Relaxed structures: β-Al0.25In0.25Ga1.5O3/β-AlIn0.5Ga0.5O3 on β-Al0.25In0.25Ga1.5O3(010)

Each layer is strained to the substrate's lattice, and an alloy is one ordered cell. In a superlattice, the layers' middles were held while the interfaces relaxed.

A superlattice of the two layers (Al18Ga27In11O84), relaxed in r2SCAN:
140
Lattice="5.838 0 0 -2.8594 12.0453 0 0 0 21.5115" pbc="T T T"
In 2.971 4.072 -0.002
O 2.92 6.239 0.031
In -0.006 8.01 0.045
O 0.217 10.162 -0.002
Ga 1.299 1.761 1.502
O 1.5 3.815 1.54
O 4.378 3.973 1.523
Al 1.626 10.216 1.515
O -1.386 11.893 1.482
O 1.47 12.043 1.519
Ga 0.047 4.958 1.553
Ga 2.973 7.24 1.589
O 1.446 8.288 1.612
O -1.281 8.119 1.694
O 0.132 6.054 3.045
Ga -1.427 10.911 3.048
Ga 4.339 0.963 3.075
O 0.127 1.829 3.056
O 2.731 1.912 3.072
In 3.011 4.075 3.074
O 2.911 6.213 3.102
Ga 0.011 8.038 3.112
O 0.226 10.018 3.08
O 2.739 10.133 3.07
Ga 1.305 1.792 4.6
O 1.507 3.864 4.6
O 4.409 4.04 4.6
Ga 0.071 5.041 4.6
Ga 2.994 7.278 4.6
O -1.201 8.091 4.6
O 1.393 8.233 4.6
Al 1.579 10.138 4.6
O -1.392 11.907 4.6
O 1.449 11.978 4.6
Ga 4.331 0.953 6.133
O 0.116 1.827 6.133
O 2.735 1.93 6.133
In 3.018 4.115 6.133
O 0.149 6.07 6.133
O 2.947 6.262 6.133
Ga 0.002 8.016 6.133
O 0.218 9.994 6.133
O 2.738 10.079 6.133
Ga -1.44 10.89 6.133
O -1.199 8.075 7.645
Ga 1.293 1.782 7.685
O 1.497 3.85 7.665
O 4.411 4.026 7.67
Ga 0.066 5.04 7.673
Ga 2.996 7.266 7.666
O 1.405 8.245 7.675
Al 1.588 10.174 7.683
O -1.385 11.913 7.665
O 1.457 12.011 7.683
Ga 0.018 8.044 9.148
Ga 4.355 0.975 9.234
In 3 4.061 9.194
O 0.146 6.046 9.228
O 2.915 6.203 9.168
O 0.226 10.034 9.192
O 2.743 10.171 9.212
Ga -1.42 10.945 9.234
O 0.168 1.797 9.276
O 2.723 1.897 9.251
O -1.274 8.113 10.567
O 1.485 3.745 10.739
O 4.373 3.98 10.736
Ga 0.06 4.933 10.713
Ga 2.976 7.236 10.681
O 1.453 8.296 10.655
O 4.332 0.023 10.807
Al 1.334 1.75 10.782
Al 1.629 10.235 10.764
O -1.374 11.943 10.79
O 2.92 6.23 12.24
In -0.001 8.005 12.223
Al 4.369 1.003 12.291
O 0.161 1.753 12.291
O 2.76 1.865 12.263
In 2.973 4.056 12.264
O 0.149 5.876 12.297
O 0.216 10.163 12.269
O 2.817 10.229 12.281
Al -1.402 11.006 12.295
O 4.345 0.099 13.817
Al 1.313 1.727 13.818
O 1.479 3.689 13.81
O 4.339 3.914 13.813
Ga 0.035 4.847 13.817
Ga 2.947 7.205 13.808
O -1.354 8.139 13.795
O 1.495 8.348 13.804
Al 1.66 10.299 13.823
O -1.37 11.928 13.812
Al 4.371 1.005 15.352
O 0.168 1.741 15.352
O 2.752 1.842 15.352
In 2.958 4.01 15.352
O 0.112 5.869 15.352
O 2.866 6.176 15.352
In 0.021 8.035 15.352
O 0.226 10.203 15.352
O 2.811 10.304 15.352
Al -1.393 11.04 15.352
O 4.347 0.116 16.892
Al 1.312 1.72 16.892
O 1.468 3.687 16.892
O 4.339 3.911 16.892
Ga 0.03 4.852 16.892
Ga 2.948 7.193 16.892
O -1.361 8.134 16.892
O 1.51 8.358 16.892
Al 1.666 10.325 16.892
O -1.369 11.93 16.892
Al 4.373 1.013 18.415
O 0.168 1.749 18.42
O 2.752 1.845 18.434
In 2.959 4.031 18.427
O 0.112 5.87 18.424
O 2.874 6.192 18.443
In 0.013 8.022 18.438
O 0.227 10.186 18.414
O 2.822 10.271 18.415
Al -1.39 11.021 18.42
O 4.342 0.049 19.898
Al 1.34 1.73 19.929
Al 1.665 10.273 19.944
O 1.485 3.713 19.953
O 4.337 3.926 19.964
Ga 0.035 4.849 19.962
Ga 2.949 7.216 19.981
O -1.361 8.163 19.99
O 1.489 8.342 19.977
O -1.376 11.917 19.96
O 0.169 1.806 21.428
Ga 4.353 0.994 21.475
O 2.715 1.896 21.453
O 0.138 5.889 21.476
O 2.806 10.221 21.497
Al -1.407 10.987 21.473
